Relaxed point defects in SnCd6Se4S4 (P-42m)

Each is one defect in a periodic cell, named by the atoms that it adds and removes. Nearby atoms may have rearranged, and its site needn't be the most stable one. Unless it was free, the lattice is the bulk crystal's, which may come from another functional.

One interstitial Ag atom (AgCd24S16Se16Sn4), relaxed in r2SCAN+rVV10 with the lattice free:
61
Lattice="11.8039 0.0097 0.0007 0.0097 11.8041 0.0006 -17.7197 -17.7202 11.6693" pbc="T T T"
Sn 5.866 0.086 0
Sn 0.086 5.866 0
Se 1.64 1.638 1.248
Se 4.349 -1.533 1.27
Se 7.484 1.603 1.274
Se -1.531 4.348 1.27
Se 4.3 4.297 1.253
Se 1.604 7.482 1.274
Se -1.413 -1.415 1.441
Se 7.348 7.346 1.445
Cd 2.955 0.054 2.883
Cd 0.056 2.953 2.883
Cd 5.893 2.993 2.888
Cd 2.995 5.891 2.887
Cd 0.073 -2.998 2.961
Cd 5.863 -2.86 2.96
Cd -2.996 0.071 2.96
Cd -2.858 5.862 2.96
S -1.469 -4.4 4.392
S 4.423 -4.417 4.358
S -4.398 -1.47 4.392
S 1.516 -1.44 4.355
S -1.439 1.514 4.355
S 4.435 1.51 4.361
S -4.415 4.422 4.358
S 1.512 4.433 4.361
Cd -8.839 -8.841 5.832
Cd -5.874 -5.876 5.805
Cd 0.031 -5.899 5.806
Cd 2.97 -2.927 5.796
Cd -5.897 0.03 5.806
Cd 0.011 0.009 5.804
Cd -2.926 2.968 5.796
Cd -2.933 -2.933 5.871
S -4.394 -10.322 7.229
S -1.481 -7.35 7.232
S -10.32 -4.395 7.228
S -7.348 -1.483 7.233
S -10.323 -10.325 7.275
S -7.355 -7.357 7.274
S -4.417 -4.418 7.297
S -1.448 -1.449 7.295
Cd -8.919 -11.905 8.675
Cd -2.949 -11.766 8.737
Cd -11.904 -8.922 8.674
Cd -5.775 -8.761 8.672
Cd -2.927 -5.906 8.741
Cd -8.758 -5.776 8.671
Cd -11.763 -2.95 8.736
Cd -5.904 -2.928 8.742
Se -7.313 -10.366 10.158
Se -10.366 -7.312 10.155
Se -4.288 -13.389 10.343
Se -13.389 -4.289 10.342
Se -10.161 -13.453 10.377
Se -13.45 -10.165 10.377
Se -4.23 -7.52 10.378
Se -7.517 -4.232 10.379
Sn -11.862 -11.866 11.569
Ag -8.856 -8.851 11.634
Sn -5.825 -5.828 11.571
